Relaxed structures: In0.5Ga0.5As/In0.6875Al0.3125As on InP(001)

Each layer is strained to the substrate's lattice, and an alloy is one quasirandom cell.

A superlattice of the two layers (Al6As48Ga12In30), relaxed in r2SCAN:
96
Lattice="8.3226 0 0 0 8.3226 0 0 0 35.6109" pbc="T T T"
Ga 8.308 4.177 0.64
Ga 4.171 4.172 0.676
Ga 4.176 8.305 0.721
In 8.307 8.312 0.747
As 2.072 4.158 1.984
As 2.197 0.006 2.139
As 6.244 4.239 2.052
As 6.125 8.234 2.205
In 2.125 2.132 3.629
In 6.206 2.123 3.62
In 2.114 6.194 3.618
Ga 6.199 6.191 3.572
As 8.2 6.235 4.988
As 0.002 2.074 5.126
As 4.277 6.128 5.11
As 4.169 2.191 5.248
Ga 4.208 4.202 6.631
In 8.284 4.199 6.619
In 4.202 8.282 6.629
In 8.276 8.273 6.625
As 2.187 4.269 8.018
As 6.141 4.164 8.139
As 2.076 8.21 8.143
As 6.241 0.003 8.263
In 2.114 2.12 9.532
Ga 2.121 6.195 9.524
Ga 6.212 6.203 9.539
Ga 6.205 2.126 9.556
As 0.004 6.119 10.83
As 8.218 2.209 10.943
As 4.167 6.233 10.938
As 4.265 2.087 11.05
Ga 4.204 8.283 12.339
In 8.288 8.289 12.298
Ga 4.192 4.199 12.359
Ga 8.282 4.207 12.369
As 2.175 -0.001 13.684
As 2.089 4.169 13.664
As 6.221 4.276 13.792
As 6.156 8.213 13.814
In 2.125 2.08 15.237
In 6.203 2.08 15.253
In 2.115 6.249 15.25
Ga 6.197 6.251 15.282
As 0.009 2.065 16.742
As 8.229 6.261 16.666
As 4.247 6.33 16.789
As 4.157 1.99 16.867
In 8.309 4.181 18.241
In 4.173 4.18 18.288
Al 4.176 8.307 18.272
In 8.31 8.304 18.304
As 2.2 8.3 19.743
As 6.123 0.01 19.763
As 6.254 4.147 19.822
As 2.067 4.177 19.803
In 2.12 2.072 21.339
In 6.207 6.247 21.333
In 6.206 2.072 21.38
In 2.121 6.246 21.372
As 0.01 2.07 22.882
As 8.306 6.254 22.855
As 4.152 2.183 22.998
As 4.186 6.138 22.971
Al 4.179 4.177 24.439
In 8.299 4.177 24.436
In 4.183 8.308 24.425
In 8.297 8.309 24.434
As 2.188 4.265 25.874
As 2.08 8.222 25.941
As 6.238 0.003 26.033
As 6.127 4.161 25.965
In 2.117 2.09 27.345
Al 6.206 2.085 27.349
Al 2.114 6.237 27.343
Al 6.21 6.24 27.346
As 0.003 6.219 28.633
As 8.222 2.103 28.722
As 4.16 6.345 28.749
As 4.264 1.979 28.839
In 4.176 4.183 30.244
In 8.309 8.3 30.235
In 8.306 4.185 30.275
Al 4.177 8.303 30.267
As 2.175 0.009 31.704
As 6.149 8.301 31.73
As 2.096 4.149 31.794
As 6.225 4.18 31.823
In 6.209 2.061 33.321
In 2.118 6.258 33.309
In 2.119 2.061 33.353
In 6.208 6.26 33.357
As 0.013 6.183 34.848
As 8.307 2.143 34.868
As 4.184 2.061 34.974
As 4.15 6.256 34.953
